Relaxed point defects in Cu2ZnSiS4 (Pmn21)

Each is one defect in a periodic cell, named by the atoms that it adds and removes. Nearby atoms may have rearranged, and its site needn't be the most stable one. Unless it was free, the lattice is the bulk crystal's, which may come from another functional.

One S vacancy (Cu16S31Si8Zn8, charge +2), relaxed in r2SCAN:
63
Lattice="7.3125 6.4097 -6.1153 7.3125 -6.4097 -6.1153 -7.3125 6.4097 -6.1153" pbc="T T T"
S 7.299 4.393 -16.246
S 5.367 7.462 -16.053
Cu 5.457 5.33 -15.219
S 11.018 2.011 -13.2
S 3.676 2.07 -13.158
S 3.641 8.459 -13.19
S 1.707 5.33 -13.072
S 7.208 2.32 -12.996
S 5.584 5.482 -12.956
Zn 3.675 4.229 -12.295
Si 7.278 4.34 -12.263
Cu 5.469 1.041 -12.181
Cu 1.842 1.123 -12.209
Cu 12.834 1.08 -12.187
Cu 1.81 7.467 -12.216
Cu 5.638 7.802 -12.197
Cu 9.134 1.688 -12.11
S 7.288 -2.11 -10.134
S -0.011 4.372 -10.146
S 7.321 4.375 -10.126
S 1.93 1.051 -9.952
S 9.212 1.094 -9.974
S 3.65 -2.265 -9.925
S 10.98 -2.308 -9.917
S 5.401 1.041 -9.925
S 3.737 4.107 -9.93
S -1.926 7.466 -9.927
S 1.899 7.544 -9.935
S 5.397 7.495 -9.946
Cu 1.948 5.364 -9.816
Cu 9.188 -1.069 -9.252
Zn -0.011 2.215 -9.34
Cu 1.835 -1.103 -9.155
Si 3.661 2.086 -9.243
Si 10.962 2.113 -9.223
Zn 7.284 2.253 -9.201
Cu -1.858 5.304 -9.171
Cu 5.504 5.341 -9.162
Si 3.657 8.547 -9.221
Zn -0.035 8.683 -9.216
Cu 5.482 -1.12 -9.132
S 3.599 1.994 -7.093
S 0.228 2.283 -6.987
S 1.729 -1.108 -6.895
S 5.559 -1.041 -6.874
S 7.325 2.305 -6.86
S -1.785 5.302 -6.903
S -5.581 5.391 -6.908
S 5.626 5.36 -6.904
S 7.311 -4.134 -6.827
Zn 3.662 -2.254 -6.156
Si 7.283 -2.105 -6.183
Zn -3.783 4.186 -6.153
Si 7.36 4.325 -6.158
Cu 5.483 1.158 -6.083
Cu 1.859 0.987 -6.032
Zn 4.261 3.814 -5.976
Si -0.74 3.774 -5.914
S 3.657 -2.291 -3.816
S 1.923 1.053 -3.789
Cu 1.857 -1.117 -3.052
Si 3.655 2.085 -3.062
Zn 0.019 2.197 -3.013

One S vacancy (Cu16S31Si8Zn8, charge -2), loosely relaxed in r2SCAN:
63
Lattice="7.3125 6.4097 -6.1153 7.3125 -6.4097 -6.1153 -7.3125 6.4097 -6.1153" pbc="T T T"
S 7.314 4.343 -16.255
S 5.336 7.412 -16.172
Cu 5.472 5.302 -15.252
S 3.66 2.015 -13.216
S 10.951 2.02 -13.201
S 3.876 8.448 -13.183
S 7.327 2.236 -12.976
S 5.581 5.314 -12.985
S 1.75 5.329 -12.922
Cu 1.802 1.061 -12.299
Cu 12.814 1.061 -12.3
Zn 3.693 4.139 -12.262
Si 7.304 4.272 -12.312
Cu 9.125 1.016 -12.194
Cu 5.503 1.072 -12.197
Si -0.001 4.285 -12.168
Cu 1.94 7.537 -12.218
S 1.992 0.998 -10.059
S 0 4.19 -10.069
S 7.314 4.33 -10.15
S 5.416 7.521 -10.022
S 3.648 -2.306 -9.916
S 10.978 -2.299 -9.924
S 7.317 -1.902 -9.947
S 5.385 1.084 -9.902
S 9.259 1.079 -9.896
S 3.635 4.117 -9.91
S -1.94 7.449 -9.942
S 1.938 7.44 -9.933
Si 3.611 2.094 -9.235
Si 11.031 2.098 -9.234
Zn 7.325 2.223 -9.198
Cu 5.476 5.356 -9.229
Si 3.689 8.49 -9.233
Zn 0 8.611 -9.206
Cu 1.845 -1.107 -9.13
Cu 5.407 -1.078 -9.08
Cu 9.221 -1.077 -9.072
Cu -1.769 5.28 -9.108
Cu 1.768 5.265 -9.1
Zn 0.013 1.668 -8.732
S 3.473 2.023 -7.072
S 7.31 -4.117 -6.87
S 1.716 -1.08 -6.864
S -5.586 5.294 -6.934
S 5.581 5.288 -6.93
S 5.566 -1.077 -6.813
S 7.327 2.235 -6.843
S -1.686 5.326 -6.828
S 1.651 5.268 -6.821
Cu 1.187 1.896 -6.612
Cu -1.143 2.029 -6.635
Zn -3.606 4.199 -6.16
Zn 3.6 4.185 -6.165
Si 7.314 4.269 -6.169
Zn 3.616 -2.253 -6.148
Cu 5.404 1.13 -6.113
Si -0.042 4.018 -5.966
S 1.88 1.128 -3.924
S 3.678 -2.288 -3.795
Cu 1.835 -1.04 -3.121
Si 3.618 2.087 -3.131
Zn -0.02 2.329 -3.09

One S vacancy (Cu16S31Si8Zn8, charge +1, atomic moments summing to 0.7 μB), relaxed in r2SCAN:
63
Lattice="7.3125 6.4097 -6.1153 7.3125 -6.4097 -6.1153 -7.3125 6.4097 -6.1153" pbc="T T T"
S 7.309 4.385 -16.246
S 5.37 7.466 -16.057
Cu 5.47 5.33 -15.224
S 11.023 2.015 -13.202
S 3.667 2.072 -13.161
S 3.626 8.455 -13.21
S 1.719 5.33 -13.06
S 7.221 2.32 -12.996
S 5.583 5.451 -12.962
Zn 3.683 4.217 -12.292
Si 7.283 4.336 -12.268
Si 0.06 10.732 -12.273
Cu 1.835 1.116 -12.216
Cu 5.471 1.066 -12.18
Cu 12.837 1.078 -12.189
Cu 1.807 7.469 -12.217
Cu 5.617 7.768 -12.203
Cu 9.144 1.679 -12.114
S -0.014 4.364 -10.155
S 7.339 -2.069 -10.141
S 7.323 4.369 -10.128
S 1.925 1.056 -9.957
S 9.215 1.091 -9.981
S 3.64 -2.264 -9.914
S 10.995 -2.306 -9.918
S 5.399 1.034 -9.924
S 3.739 4.102 -9.924
S -1.932 7.47 -9.936
S 1.9 7.543 -9.934
S 5.401 7.477 -9.925
Cu 1.944 5.36 -9.82
Zn -0.014 2.223 -9.268
Cu 9.199 -1.067 -9.241
Si 3.661 2.076 -9.242
Si 10.958 2.114 -9.23
Zn 7.282 2.244 -9.207
Cu -1.853 5.303 -9.173
Si 3.669 8.545 -9.229
Zn -0.039 8.675 -9.215
Cu 1.832 -1.096 -9.145
Cu 5.504 -1.148 -9.147
Cu 5.506 5.329 -9.148
S 3.598 1.976 -7.095
S 0.233 2.352 -6.983
S 1.729 -1.096 -6.886
S 5.568 -1.043 -6.881
S 7.326 2.303 -6.863
S 5.63 5.349 -6.893
S -5.567 5.378 -6.905
S -1.762 5.362 -6.922
S 7.312 -4.135 -6.843
Zn 3.662 -2.248 -6.164
Si 7.29 -2.111 -6.185
Zn -3.703 4.209 -6.172
Cu 5.485 1.156 -6.089
Cu 1.811 1.013 -6.036
Zn 4.266 3.791 -5.973
Si -0.957 3.697 -5.821
S 3.658 -2.288 -3.827
S 1.921 1.062 -3.791
Cu 1.859 -1.11 -3.055
Si 3.651 2.09 -3.065
Zn 0.01 2.263 -3.044

One Si vacancy (Cu16S32Si7Zn8, charge -4), relaxed in r2SCAN:
63
Lattice="7.3125 6.4097 -6.1153 7.3125 -6.4097 -6.1153 -7.3125 6.4097 -6.1153" pbc="T T T"
S 7.314 4.353 -16.255
S 5.367 7.478 -16.082
Cu 5.453 5.309 -15.292
S 3.638 2.07 -13.211
S 10.988 2.07 -13.211
S 3.653 8.461 -13.195
S 7.311 2.258 -12.959
S 1.731 5.346 -12.951
S 5.575 5.313 -13.014
Zn 3.655 4.166 -12.283
Si 7.313 4.276 -12.298
Cu 5.568 7.508 -12.257
Cu 5.45 1.028 -12.233
Cu 9.17 1.028 -12.239
Cu 1.815 1.083 -12.237
Cu 12.81 1.084 -12.236
Si -0.001 4.284 -12.208
Cu 1.815 7.531 -12.228
S 7.314 -1.995 -10.174
S 0.001 4.352 -10.092
S 7.314 4.354 -10.146
S 1.946 1.069 -9.968
S 3.664 4.106 -9.954
S -1.922 7.497 -9.959
S 1.923 7.496 -9.962
S 5.386 7.481 -9.955
S 3.668 -2.285 -9.932
S 10.957 -2.284 -9.932
S 5.39 1.044 -9.939
S 9.235 1.043 -9.942
Cu 1.861 -1.1 -9.175
Si 3.673 2.097 -9.213
Si 10.951 2.097 -9.213
Zn 7.313 2.202 -9.249
Cu 5.462 5.321 -9.168
Si 3.67 8.531 -9.239
Zn 0.001 8.62 -9.182
Cu 5.567 -1.156 -9.108
Cu 9.059 -1.155 -9.107
Cu -1.902 5.333 -9.103
Cu 1.902 5.333 -9.103
Zn 0 2.208 -9.017
S 3.661 2.051 -7.079
S 7.313 -4.125 -6.858
S 1.738 -1.096 -6.897
S 7.312 2.298 -6.891
S -5.581 5.32 -6.888
S 5.582 5.321 -6.889
S -1.742 5.369 -6.907
S 1.742 5.367 -6.907
S 5.581 -1.062 -6.838
S 0 2.278 -6.836
Zn 3.659 -2.244 -6.169
Zn -3.484 4.253 -6.21
Zn 3.486 4.254 -6.211
Si 7.312 4.313 -6.177
Cu 1.744 1.1 -6.141
Cu 5.497 1.12 -6.111
S 3.648 -2.305 -3.839
S 1.926 1.071 -3.84
Cu 1.852 -1.088 -3.052
Si 3.643 2.122 -3.124
Zn -0.001 2.445 -3.134

One Si vacancy (Cu16S32Si7Zn8, charge -3, atomic moments summing to 0.8 μB), relaxed in r2SCAN:
63
Lattice="7.3125 6.4097 -6.1153 7.3125 -6.4097 -6.1153 -7.3125 6.4097 -6.1153" pbc="T T T"
S 7.313 4.353 -16.252
S 5.373 7.476 -16.079
Cu 5.45 5.303 -15.295
S 3.639 2.063 -13.205
S 10.986 2.063 -13.205
S 3.673 8.451 -13.188
S 7.313 2.272 -12.958
S 1.732 5.348 -12.956
S 5.575 5.32 -13.012
Cu 5.456 1.037 -12.253
Cu 9.169 1.037 -12.254
Zn 3.654 4.168 -12.277
Si 7.313 4.289 -12.292
Cu 5.607 7.525 -12.26
Cu 1.81 1.08 -12.236
Cu 12.815 1.08 -12.236
Si 0 4.285 -12.228
Cu 1.825 7.532 -12.226
S 7.313 -1.993 -10.196
S 0 4.345 -10.107
S 7.313 4.354 -10.141
S 1.939 1.067 -9.964
S -1.922 7.49 -9.953
S 1.923 7.489 -9.953
S 5.395 7.484 -9.952
S 3.678 -2.286 -9.93
S 10.947 -2.285 -9.929
S 5.386 1.05 -9.942
S 9.239 1.05 -9.942
S 3.66 4.11 -9.941
Cu 1.865 -1.105 -9.179
Si 3.665 2.096 -9.212
Si 10.96 2.096 -9.212
Zn 7.312 2.204 -9.243
Cu 5.467 5.321 -9.166
Si 3.672 8.526 -9.239
Zn 0 8.626 -9.183
Cu 5.575 -1.156 -9.115
Cu 9.05 -1.155 -9.114
Cu -1.868 5.306 -9.106
Cu 1.866 5.307 -9.106
Zn -0.001 2.191 -9.029
S 3.641 2.042 -7.073
S 7.312 -4.127 -6.861
S 1.738 -1.088 -6.896
S 7.312 2.289 -6.883
S -5.57 5.312 -6.883
S 5.57 5.313 -6.883
S -1.744 5.379 -6.915
S 1.745 5.379 -6.914
S 5.58 -1.061 -6.842
S 0 2.348 -6.843
Zn 3.658 -2.242 -6.163
Zn -3.489 4.234 -6.2
Zn 3.49 4.234 -6.198
Si 7.313 4.307 -6.174
Cu 1.707 1.117 -6.144
Cu 5.488 1.122 -6.11
S 3.652 -2.3 -3.827
S 1.918 1.074 -3.836
Cu 1.847 -1.088 -3.05
Si 3.641 2.116 -3.123
Zn 0 2.447 -3.131

One interstitial S atom (Cu16S33Si8Zn8, charge -2), relaxed in r2SCAN:
65
Lattice="7.3125 6.4097 -6.1153 7.3125 -6.4097 -6.1153 -7.3125 6.4097 -6.1153" pbc="T T T"
S 7.336 4.423 -16.252
S 5.378 7.494 -16.203
Cu 5.48 5.372 -15.308
S 3.646 8.689 -13.578
S 10.972 1.931 -13.367
S 3.659 2.183 -13.14
S 1.618 5.328 -13.043
S 5.699 5.326 -13.047
S 7.273 2.264 -12.88
Cu 9.155 1.062 -12.343
Cu 12.789 1.064 -12.34
Si 7.353 4.271 -12.259
Cu 1.893 1.093 -12.169
Cu 5.423 1.092 -12.169
Zn 3.66 4.424 -12.176
Cu 1.453 7.329 -11.838
Cu 5.868 7.325 -11.836
S 3.661 7.067 -11.353
S 7.297 -1.986 -10.136
S 9.253 1.082 -10.091
S -0.056 4.312 -10.115
S 7.373 4.312 -10.115
S 10.971 -2.255 -9.888
S 1.939 1.033 -9.9
S 5.378 1.035 -9.9
S -1.962 7.522 -9.93
S 3.658 4.116 -9.839
S 5.84 7.447 -9.555
S 1.479 7.451 -9.559
Si 10.97 2.259 -9.472
Si 3.66 8.152 -9.526
Cu 1.977 -1.192 -9.214
Cu 5.341 -1.191 -9.215
Cu 9.151 -1.036 -9.188
Si 3.658 2.091 -9.174
Zn -0.058 2.178 -9.217
Zn 7.377 2.179 -9.217
Cu -1.887 5.334 -9.201
Si -3.654 8.555 -9.169
Cu 1.768 5.223 -9.116
Cu 5.549 5.219 -9.113
Zn -0.219 8.798 -9.066
S 3.658 1.982 -7.033
S 1.741 -1.087 -6.938
S 5.577 -1.085 -6.939
S -0.059 2.265 -6.859
S 7.372 2.263 -6.859
S 1.751 5.247 -6.851
S -5.596 5.382 -6.919
S -1.713 5.381 -6.92
S 7.357 -4.144 -6.766
S 5.564 5.248 -6.849
Zn 3.66 -2.341 -6.428
Zn -3.654 4.168 -6.249
Si -0.018 4.282 -6.157
Si 7.335 4.281 -6.157
Si 7.277 -2.138 -6.143
Cu 1.763 1.072 -6.097
Cu 5.55 1.072 -6.095
Zn 3.658 4.098 -6.105
S 3.659 -2.174 -4.11
S -3.653 3.907 -3.942
S 1.968 1.111 -3.817
Cu 1.89 -1.075 -3.085
Zn 0.226 2.387 -2.953

One interstitial S atom (Cu16S33Si8Zn8, charge -1, atomic moments summing to 0.8 μB), relaxed in r2SCAN:
65
Lattice="7.3125 6.4097 -6.1153 7.3125 -6.4097 -6.1153 -7.3125 6.4097 -6.1153" pbc="T T T"
S 7.324 4.45 -16.257
S 5.383 7.5 -16.188
Cu 5.461 5.379 -15.303
S 3.654 8.571 -13.504
S 10.971 1.931 -13.332
S 3.659 2.112 -13.172
S 1.663 5.326 -13.04
S 5.655 5.326 -13.043
S 7.253 2.278 -12.91
Cu 9.124 1.077 -12.333
Cu 12.818 1.077 -12.332
Si 7.342 4.279 -12.26
Cu 1.88 1.069 -12.178
Cu 5.437 1.067 -12.179
Zn 3.66 4.268 -12.216
Cu 1.587 7.388 -11.904
Cu 5.738 7.381 -11.897
S 3.661 6.976 -11.173
S 7.307 -1.962 -10.141
S 9.244 1.089 -10.075
S -0.037 4.32 -10.119
S 7.356 4.319 -10.12
S 10.97 -2.266 -9.899
S 1.938 1.028 -9.91
S 5.378 1.028 -9.91
S 3.657 4.102 -9.858
S -1.959 7.501 -9.947
S 1.482 7.52 -9.609
S 5.837 7.515 -9.603
Si 10.969 2.222 -9.432
Si 3.66 8.228 -9.446
Cu 1.961 -1.186 -9.204
Cu 5.358 -1.185 -9.204
Cu 9.166 -1.03 -9.186
Si 3.658 2.085 -9.181
Zn -0.037 2.179 -9.22
Zn 7.352 2.178 -9.22
Cu -1.873 5.321 -9.19
Cu 1.767 5.27 -9.131
Cu 5.549 5.263 -9.133
Zn -0.26 8.826 -9.097
S 3.659 2.011 -7.04
S 1.739 -1.093 -6.93
S 5.579 -1.092 -6.93
S -0.031 2.264 -6.854
S 7.345 2.264 -6.854
S -5.581 5.347 -6.915
S -1.727 5.347 -6.916
S 1.744 5.274 -6.871
S 5.574 5.275 -6.872
S 7.377 -4.131 -6.794
Zn 3.66 -2.334 -6.364
Zn -3.654 4.114 -6.243
Si -0.01 4.292 -6.157
Si 7.327 4.292 -6.156
Si 7.289 -2.13 -6.144
Cu 1.792 1.07 -6.113
Cu 5.524 1.069 -6.11
Zn 3.66 4.134 -6.12
S 3.658 -2.198 -4.037
S -3.653 3.931 -3.924
S 1.965 1.091 -3.834
Cu 1.878 -1.087 -3.074
Si 3.659 2.126 -3.088
Zn 0.266 2.414 -2.981

One interstitial Si atom (Cu16S32Si9Zn8, charge +1, atomic moments summing to 0.6 μB), relaxed in r2SCAN:
65
Lattice="7.3125 6.4097 -6.1153 7.3125 -6.4097 -6.1153 -7.3125 6.4097 -6.1153" pbc="T T T"
S 7.313 4.338 -16.297
S 5.338 7.472 -16.124
Cu 5.429 5.265 -15.246
Si 7.314 6.231 -13.99
S 3.643 2.002 -13.233
S 10.983 2.001 -13.234
S 3.678 8.455 -13.202
S 7.313 2.33 -13.04
S 1.697 5.374 -13.028
S 5.258 5.219 -12.935
Si 7.312 4.358 -12.365
Cu 1.792 1.081 -12.267
Cu 12.834 1.082 -12.267
Cu 5.58 7.413 -12.313
Cu 5.515 1.159 -12.236
Cu 9.111 1.159 -12.236
Zn 3.37 4.04 -12.204
Cu 1.821 7.537 -12.242
S 0.001 4.354 -10.151
S 7.313 4.426 -10.215
S 7.313 -2.001 -10.103
S 3.682 -2.283 -9.958
S 10.943 -2.282 -9.958
S 1.975 1.063 -10.009
S 5.41 1.102 -9.966
S 9.215 1.102 -9.967
S -1.93 7.48 -9.977
S 1.93 7.479 -9.978
S 5.401 7.486 -9.999
S 3.624 4.13 -9.909
Zn 0 2.226 -9.267
Zn 7.312 2.301 -9.26
Si 3.667 8.513 -9.257
Cu 5.46 -1.053 -9.178
Cu 9.166 -1.053 -9.178
Si 3.679 2.118 -9.226
Si 10.947 2.118 -9.226
Cu -1.816 5.332 -9.156
Cu 1.816 5.333 -9.155
Cu 5.468 5.319 -9.215
Zn 0 8.612 -9.246
Cu 1.885 -1.143 -9.13
S 3.636 2.046 -7.087
S 7.313 -4.107 -6.902
S 5.614 -1.036 -6.913
S 7.313 2.285 -6.912
S 0 2.39 -6.869
S -5.575 5.333 -6.935
S 5.575 5.334 -6.935
S -1.737 5.395 -6.889
S 1.737 5.394 -6.888
S 2.054 -1.19 -6.819
Si 7.312 -2.09 -6.186
Cu 1.733 1.006 -6.198
Zn -3.648 4.18 -6.19
Zn 3.648 4.181 -6.191
Si 7.312 4.297 -6.235
Zn 3.942 -2.371 -6.089
Cu 5.492 1.127 -6.125
Si 0 4.414 -6.115
S 1.911 1.076 -3.884
S 3.688 -2.28 -3.793
Cu 1.845 -1.09 -3.099
Si 3.646 2.104 -3.141
Zn 0 2.249 -3.132

S in place of one Cu atom (Cu15S33Si8Zn8, charge +1), relaxed in r2SCAN:
64
Lattice="7.3125 6.4097 -6.1153 7.3125 -6.4097 -6.1153 -7.3125 6.4097 -6.1153" pbc="T T T"
S 7.311 4.327 -16.263
S 5.355 7.477 -16.108
Cu 5.492 5.327 -15.293
S 3.667 2.068 -13.283
S 10.941 2.063 -13.203
S 3.667 8.417 -13.21
S 7.312 2.289 -12.999
S 1.75 5.353 -13.018
S 5.603 5.354 -13.025
Cu 5.471 1.131 -12.277
Cu 12.788 1.126 -12.274
Zn 3.684 4.145 -12.349
Si 7.312 4.294 -12.285
Cu 9.113 1.104 -12.234
Cu 1.815 7.505 -12.235
Cu 5.503 7.495 -12.199
S 1.466 0.787 -11.511
S 0.039 4.397 -10.154
S 7.328 -2.018 -10.13
S 7.315 4.368 -10.14
S 10.993 -2.251 -9.968
S 5.385 1.065 -9.998
S 9.222 1.06 -9.969
S 3.645 4.121 -9.976
S -1.898 7.466 -9.977
S 1.946 7.485 -9.97
S 3.689 -2.284 -9.949
S 5.404 7.476 -9.941
S 1.851 1.064 -9.546
Zn 7.321 2.228 -9.251
Cu 5.481 -1.071 -9.177
Cu 9.18 -1.096 -9.168
Si 10.94 2.1 -9.235
Si 3.768 2.17 -9.177
Cu -1.821 5.301 -9.166
Cu 1.878 5.338 -9.167
Cu 5.457 5.298 -9.181
Si 3.671 8.518 -9.227
Zn 0.011 8.611 -9.222
Cu 1.851 -1.195 -9.138
Zn -0.287 2.388 -9.118
S 3.671 2.095 -7.054
S -5.55 5.172 -6.957
S 7.225 -4.044 -6.933
S 1.754 -1.081 -6.868
S 5.583 -1.035 -6.914
S 7.305 2.238 -6.909
S -1.723 5.357 -6.898
S 1.74 5.359 -6.906
S 5.616 5.354 -6.913
S -0.011 2.312 -6.835
Zn 3.692 -2.236 -6.151
Si 7.318 -2.063 -6.189
Zn -3.575 4.111 -6.169
Zn 3.674 4.242 -6.168
Si 7.297 4.237 -6.177
Si 0.012 4.337 -6.152
Cu 1.814 1.099 -6.138
Cu 5.489 1.109 -6.111
S 1.96 1.093 -3.877
S 3.674 -2.286 -3.81
Zn 0.046 2.245 -3.157
Cu 1.858 -1.057 -3.077
Si 3.713 2.148 -3.137

Cu in place of one S atom (Cu17S31Si8Zn8, charge -1), relaxed in r2SCAN:
64
Lattice="7.3125 6.4097 -6.1153 7.3125 -6.4097 -6.1153 -7.3125 6.4097 -6.1153" pbc="T T T"
S 7.312 4.352 -16.26
S 5.491 7.6 -16.027
Cu 5.507 5.419 -15.304
S 3.653 2.046 -13.195
S 10.974 2.045 -13.195
S 1.795 5.381 -13.207
S 3.638 8.481 -13.214
S 7.313 2.32 -13.016
S 5.574 5.353 -13.016
Zn 3.596 4.211 -12.323
Si 7.311 4.329 -12.29
Cu 1.775 1.141 -12.2
Cu 12.851 1.139 -12.195
Cu 5.511 1.173 -12.225
Cu 9.116 1.175 -12.223
Cu 1.815 7.449 -12.224
Cu 5.444 7.508 -12.235
Cu 0.001 4.752 -10.313
S 7.316 4.384 -10.135
S 7.311 -2.025 -10.043
S 5.373 1.135 -9.972
S 9.258 1.132 -9.97
S 5.35 7.467 -9.966
S 3.545 -2.338 -9.95
S 11.077 -2.335 -9.946
S 1.833 1.183 -9.917
S 3.58 4.165 -9.945
S -1.883 7.357 -9.927
S 1.883 7.352 -9.924
Cu 5.345 -1.082 -9.321
Cu 9.274 -1.084 -9.312
Zn 0.001 8.616 -9.254
Cu 1.804 -0.994 -9.187
Si 3.611 2.133 -9.249
Si 11.021 2.13 -9.249
Zn 7.316 2.25 -9.196
Cu 5.431 5.296 -9.195
Si 3.609 8.47 -9.223
Zn 0.04 2.883 -8.984
Cu -1.821 5.166 -8.914
Cu 1.813 5.155 -8.909
S 5.506 -1.024 -7.101
S 3.675 2.072 -7.098
S 7.311 -4.105 -6.971
S 1.735 -1.055 -6.9
S 7.313 2.291 -6.854
S -5.591 5.372 -6.907
S 5.591 5.372 -6.907
S 0.001 2.275 -6.722
S -1.747 5.36 -6.709
S 1.75 5.361 -6.704
Si 7.302 -2.025 -6.314
Zn 3.711 -2.2 -6.213
Zn -3.709 4.169 -6.158
Zn 3.71 4.17 -6.156
Si 7.312 4.314 -6.172
Cu 5.497 1.04 -6.11
Cu 1.869 1.099 -6.118
Si 0.002 4.287 -6.042
S 3.737 -2.247 -3.835
S 1.962 1.058 -3.849
Cu 1.89 -1.115 -3.08
Si 3.703 2.062 -3.107
Zn -0.001 2.205 -3.129

Cu in place of one S atom (Cu17S31Si8Zn8, charge -3), loosely relaxed in r2SCAN:
64
Lattice="7.3125 6.4097 -6.1153 7.3125 -6.4097 -6.1153 -7.3125 6.4097 -6.1153" pbc="T T T"
S 7.378 4.276 -16.242
S 5.38 7.506 -16.006
Cu 5.556 5.321 -15.285
S 1.858 5.265 -13.278
S 3.666 2.019 -13.192
S 3.61 8.471 -13.166
S 11.053 2.086 -13.133
S 7.345 2.307 -13.028
S 5.612 5.351 -13.012
Si 0.175 4.206 -12.286
Zn 3.647 4.185 -12.329
Si 7.346 4.315 -12.297
Cu 1.824 7.347 -12.318
Cu 1.82 1.091 -12.178
Cu 12.866 1.12 -12.161
Cu 5.546 1.156 -12.223
Cu 9.192 1.188 -12.24
Cu 5.471 7.523 -12.192
Cu 0.113 4.861 -10.227
S 1.166 6.782 -10.241
S 7.381 -2.072 -10.097
S 7.277 4.408 -10.144
S 11.101 -2.361 -9.967
S 5.413 1.135 -9.962
S 9.193 1.109 -9.963
S 3.649 4.098 -9.962
S 3.781 -2.097 -9.881
S 1.842 1.166 -9.914
S -2.016 7.318 -9.898
S 5.289 7.527 -9.947
Cu 9.304 -1.113 -9.372
Zn 0.039 8.484 -9.287
Si 3.385 8.604 -9.265
Cu 1.886 -1.018 -9.206
Cu 5.599 -1.005 -9.165
Si 3.615 2.075 -9.247
Si 10.934 2.107 -9.211
Zn 7.295 2.293 -9.201
Cu 5.383 5.386 -9.18
Zn -0.467 2.932 -9.142
Cu -1.851 5.07 -8.946
Cu 2.145 5.319 -8.886
S 3.69 2.019 -7.093
S 7.348 -4.214 -6.982
S 1.773 -1.077 -6.896
S 5.668 -1.101 -6.929
S 7.293 2.281 -6.879
S -5.564 5.323 -6.879
S 5.611 5.351 -6.879
S -0.005 2.274 -6.833
S 1.783 5.349 -6.724
S -1.727 5.362 -6.737
Zn 3.78 -2.227 -6.16
Zn 3.721 4.129 -6.176
Si 7.333 4.278 -6.159
Cu 5.506 1.009 -6.066
Cu 1.83 1.096 -6.133
Si 0.008 4.261 -6.103
Zn -3.652 4.173 -6.04
S 1.881 1.067 -3.855
S 3.622 -2.278 -3.787
Si 3.636 2.038 -3.113
Zn -0.106 2.166 -3.144
Cu 1.821 -1.09 -3.042

Cu in place of one S atom (Cu17S31Si8Zn8, charge -2, atomic moments summing to 0.5 μB), loosely relaxed in r2SCAN:
64
Lattice="7.3125 6.4097 -6.1153 7.3125 -6.4097 -6.1153 -7.3125 6.4097 -6.1153" pbc="T T T"
S 7.313 4.335 -16.258
S 5.461 7.584 -16.028
Cu 5.502 5.408 -15.303
S 3.653 2.042 -13.197
S 10.973 2.042 -13.198
S 1.803 5.33 -13.206
S 3.615 8.44 -13.2
S 7.312 2.314 -13.024
S 5.582 5.352 -13.011
Zn 3.61 4.197 -12.325
Si 7.312 4.32 -12.289
Cu 1.789 1.142 -12.189
Cu 12.835 1.14 -12.187
Cu 5.508 1.153 -12.231
Cu 9.118 1.154 -12.23
Cu 1.763 7.387 -12.212
Cu 5.488 7.536 -12.238
Cu 0.006 5.405 -10.335
S 7.313 -2.059 -10.054
S 7.317 4.37 -10.133
S 3.557 -2.332 -9.951
S 5.392 1.108 -9.968
S 9.234 1.107 -9.967
S 5.398 7.481 -9.961
S 11.066 -2.333 -9.946
S 1.855 1.179 -9.914
S 3.617 4.135 -9.943
S -1.829 7.286 -9.932
S 1.826 7.282 -9.93
Cu 5.367 -1.109 -9.318
Cu 9.256 -1.109 -9.31
Zn 0 8.578 -9.27
Cu 1.809 -0.999 -9.189
Si 3.624 2.097 -9.239
Si 11.005 2.093 -9.238
Zn 7.314 2.236 -9.2
Zn 0.027 3.278 -9.156
Cu 5.442 5.31 -9.191
Si 3.621 8.452 -9.242
Cu -1.865 5.117 -8.913
Cu 1.868 5.115 -8.907
S 5.499 -1.075 -7.099
S 3.699 2.032 -7.085
S 7.31 -4.085 -6.891
S 1.728 -1.056 -6.897
S 7.313 2.285 -6.865
S -5.589 5.365 -6.9
S 5.59 5.364 -6.899
S 0 2.299 -6.85
S -1.751 5.339 -6.708
S 1.755 5.339 -6.702
Zn 3.697 -2.214 -6.212
Si 7.302 -1.993 -6.178
Zn -3.707 4.136 -6.151
Si 7.313 4.302 -6.172
Cu 5.548 0.979 -6.099
Cu 1.825 1.128 -6.125
Zn 3.709 4.137 -6.149
Si 0.002 4.249 -6.055
S 3.703 -2.28 -3.83
S 1.917 1.071 -3.848
Cu 1.882 -1.098 -3.079
Si 3.691 2.042 -3.124
Zn 0.001 2.196 -3.056
